Relaxed point defects in MgLi7Cd4GaGe3O16 (P1)

Each is one defect in a periodic cell, named by the atoms that it adds and removes. Nearby atoms may have rearranged, and its site needn't be the most stable one. Unless it was free, the lattice is the bulk crystal's, which may come from another functional.

One interstitial H atom (Cd16Ga4Ge12HLi28Mg4O64, charge +1), loosely relaxed in r2SCAN:
129
Lattice="6.6682 -0.01 10.3027 6.6791 -0.0082 -10.3098 6.6588 10.9633 -0.0046" pbc="T T T"
O 13.325 9.755 -8.58
O 8.444 1.864 -8.417
O 11.357 7.281 -8.437
O 10.014 4.684 -8.15
Cd 6.57 0.886 -7.828
Li 11.626 9.124 -7.824
Li 8.415 3.622 -7.732
Ge 9.97 6.423 -7.746
O 9.997 6.558 -5.975
O 9.958 1.104 -5.919
O 11.93 9.085 -5.89
O 14.781 9.081 -5.87
O 8.102 3.653 -5.786
O 6.706 0.672 -5.585
O 13.355 6.209 -5.59
Li 4.963 1.813 -5.196
Mg 8.307 1.779 -5.176
Cd 10.069 4.486 -5.157
Li 11.657 7.28 -5.241
Cd 10.024 9.931 -5.231
Ge 13.353 9.867 -5.185
Ge 6.667 4.523 -5.134
Li 8.406 7.252 -5.127
O 6.677 4.391 -3.37
O 13.346 4.408 -3.378
O 13.342 9.767 -3.414
O 4.774 1.888 -3.301
O 11.458 1.897 -3.302
O 11.397 7.31 -3.318
O 15.287 7.318 -3.304
O 8.467 1.836 -3.239
O 8.585 7.305 -3.244
O 10.004 4.739 -2.954
O 9.986 10.142 -3.047
O 16.702 10.147 -3.041
Cd 13.343 6.586 -2.766
Cd 6.561 0.924 -2.671
Li 11.611 9.141 -2.675
Li 15.075 9.15 -2.657
Ga 3.324 0.983 -2.638
Ga 10.013 0.987 -2.63
Li 5.015 3.639 -2.629
Li 11.693 3.64 -2.614
Li 8.317 3.659 -2.613
Cd 6.671 6.514 -2.626
Ge 10.008 6.493 -2.583
Li 8.378 9.143 -2.648
O 3.288 1.117 -0.775
O 9.993 1.125 -0.767
O 10.029 6.604 -0.809
O 16.658 6.556 -0.812
O 5.282 3.62 -0.682
O 14.782 3.623 -0.679
O 8.103 9.077 -0.72
O 11.928 9.094 -0.737
O 14.804 9.072 -0.694
O 8.098 3.633 -0.63
O 11.956 3.649 -0.606
O 13.363 6.261 -0.566
O 6.722 0.655 -0.402
O 13.374 0.653 -0.445
O 6.673 6.214 -0.414
Cd 3.402 4.491 -0.057
Cd 10.029 4.529 -0.054
Ge 13.374 4.564 -0.132
Li 4.977 7.284 -0.062
Li 11.695 7.286 -0.063
Li 15.008 7.262 -0.074
Cd 10.016 9.948 -0.105
Cd 16.733 9.961 -0.113
Mg 1.633 1.776 -0.048
Li 4.946 1.793 -0.04
Mg 8.333 1.773 -0.038
Li 11.647 1.8 -0.019
Ge 6.658 4.49 0.019
Li 8.352 7.284 -0.047
Ge 13.36 9.847 -0.043
Ge 6.68 9.865 -0.04
O 13.557 4.643 1.697
O 13.336 9.704 1.745
O 6.669 4.401 1.787
H 14.095 5.478 1.788
O 8.483 1.836 1.903
O 4.766 1.873 1.858
O 11.48 1.938 1.881
O 15.128 7.093 1.886
O 8.562 7.294 1.887
O 11.399 7.338 1.853
O 9.918 10.179 2.091
O 16.718 10.164 2.089
O 10.008 4.75 2.158
Cd 6.575 0.922 2.434
Li 11.468 9.236 2.407
Li 15.17 9.18 2.41
Ga 3.296 1.005 2.526
Ga 10.033 1.001 2.524
Li 5.023 3.626 2.534
Li 8.323 3.671 2.526
Li 11.647 3.697 2.548
Cd 6.629 6.535 2.502
Ge 9.999 6.498 2.548
Li 8.346 9.142 2.494
Cd 13.247 7.412 2.958
O 10.022 6.597 4.325
O 9.97 1.082 4.385
O 11.947 9.042 4.363
O 14.744 9.009 4.361
O 5.265 3.632 4.476
O 8.097 3.633 4.513
O 11.952 3.667 4.455
O 6.714 0.649 4.679
O 13.35 6.258 4.824
Li 4.943 1.803 5.109
Mg 8.318 1.767 5.099
Cd 10.047 4.514 5.1
Li 8.361 7.287 5.076
Cd 10.021 9.945 5.081
Ge 13.357 9.861 5.091
Ge 6.655 4.491 5.161
Li 11.598 7.268 5.201
O 13.337 9.752 6.85
O 8.454 1.827 7.037
O 11.418 7.29 7.072
O 9.988 4.734 7.309
Cd 6.561 0.906 7.613
Li 8.327 3.656 7.642
Li 11.624 9.126 7.646
Ge 9.986 6.476 7.722
O 11.929 9.071 9.564

One interstitial H atom (Cd16Ga4Ge12HLi28Mg4O64, charge -1), loosely relaxed in r2SCAN:
129
Lattice="6.6682 -0.01 10.3027 6.6791 -0.0082 -10.3098 6.6588 10.9633 -0.0046" pbc="T T T"
O 13.349 9.754 -8.569
O 11.427 7.337 -8.448
O 8.433 1.746 -8.302
O 10.006 4.826 -7.875
Cd 6.53 0.897 -7.823
Li 8.363 3.643 -7.813
Li 11.646 9.151 -7.817
Ge 10.011 6.581 -7.69
O 9.984 1.085 -5.867
O 10.019 6.794 -5.918
O 11.961 9.118 -5.891
O 8.09 3.634 -5.802
O 14.787 9.084 -5.84
O 6.711 0.693 -5.561
O 13.364 6.221 -5.62
Cd 10.045 4.61 -5.344
Cd 10.033 9.925 -5.26
Li 4.954 1.806 -5.19
Mg 8.331 1.786 -5.184
Ge 6.663 4.506 -5.164
Li 8.325 7.336 -5.193
Li 11.715 7.335 -5.199
Ge 13.368 9.894 -5.165
O 6.678 4.425 -3.399
O 13.327 4.42 -3.401
O 13.346 9.79 -3.396
O 4.758 1.882 -3.308
O 11.46 1.877 -3.271
O 8.571 7.331 -3.279
O 11.441 7.309 -3.287
O 15.262 7.293 -3.263
O 8.475 1.837 -3.237
O 9.98 4.772 -3.094
O 10.008 10.117 -3.084
O 16.68 10.128 -3.009
Cd 6.553 0.96 -2.658
Li 5.006 3.646 -2.665
Li 8.343 3.679 -2.653
Li 11.641 3.659 -2.658
Li 11.622 9.146 -2.663
Ga 3.327 0.944 -2.635
Ga 10.01 0.969 -2.614
Cd 6.676 6.53 -2.622
Ge 10 6.499 -2.642
Cd 13.341 6.523 -2.625
Li 15.06 9.144 -2.646
Li 8.388 9.168 -2.646
O 10.007 6.613 -0.862
O 3.285 0.989 -0.787
O 9.969 1.085 -0.751
O 5.366 3.637 -0.798
O 14.585 3.575 -0.813
O 16.694 6.525 -0.832
O 11.821 3.674 -0.692
O 8.11 9.083 -0.71
O 11.937 9.08 -0.736
O 14.792 9.061 -0.712
O 8.147 3.655 -0.646
O 6.725 0.666 -0.428
O 13.43 0.691 -0.394
O 6.709 6.237 -0.418
O 13.33 6.215 -0.424
Li 5.007 7.298 -0.061
Li 8.36 7.299 -0.063
Li 11.669 7.287 -0.077
Li 15.032 7.258 -0.057
Cd 16.708 9.931 -0.057
Mg 8.323 1.786 -0.043
Li 11.621 1.822 -0.047
Mg 1.755 1.873 0.031
Li 4.843 1.892 0
Cd 3.346 4.528 -0.038
Ge 6.674 4.495 -0.027
Ge 13.273 4.467 -0.05
Cd 10.013 4.582 0.005
Ge 6.701 9.9 -0.027
Cd 10.036 9.906 -0.014
Ge 13.362 9.862 -0.045
H 3.256 2.996 0.714
O 6.663 4.4 1.747
O 13.351 4.37 1.726
O 13.344 9.744 1.724
O 11.434 1.892 1.849
O 4.811 1.814 1.937
O 8.473 1.846 1.896
O 8.586 7.307 1.875
O 11.427 7.281 1.862
O 15.262 7.332 1.866
O 16.677 10.137 2.137
O 9.981 4.749 2.215
O 10.014 10.102 2.177
Cd 6.603 0.881 2.481
Ga 10 0.981 2.525
Li 4.975 3.629 2.504
Li 11.695 3.638 2.512
Li 8.294 3.663 2.523
Cd 6.652 6.524 2.477
Cd 13.361 6.49 2.462
Li 8.373 9.149 2.526
Li 11.644 9.12 2.512
Li 15.042 9.152 2.5
Ga 3.333 0.947 2.58
Ge 10.002 6.506 2.572
O 10.014 6.622 4.346
O 9.968 1.108 4.381
O 11.931 9.091 4.45
O 14.753 9.108 4.434
O 5.261 3.639 4.468
O 8.084 3.638 4.505
O 11.937 3.638 4.457
O 6.702 0.69 4.735
O 13.355 6.217 4.681
Li 4.952 1.818 5.136
Mg 8.318 1.776 5.109
Ge 6.642 4.507 5.144
Cd 10.042 4.509 5.053
Li 8.346 7.291 5.11
Li 11.686 7.289 5.1
Cd 10.032 9.935 5.108
Ge 13.343 9.895 5.146
O 13.332 9.803 6.914
O 8.483 1.828 7.03
O 11.424 7.288 7.037
O 9.98 4.729 7.257
Li 8.297 3.655 7.632
Cd 6.593 0.974 7.685
Ge 10 6.458 7.693
Li 11.626 9.144 7.658
O 11.937 9.106 9.584
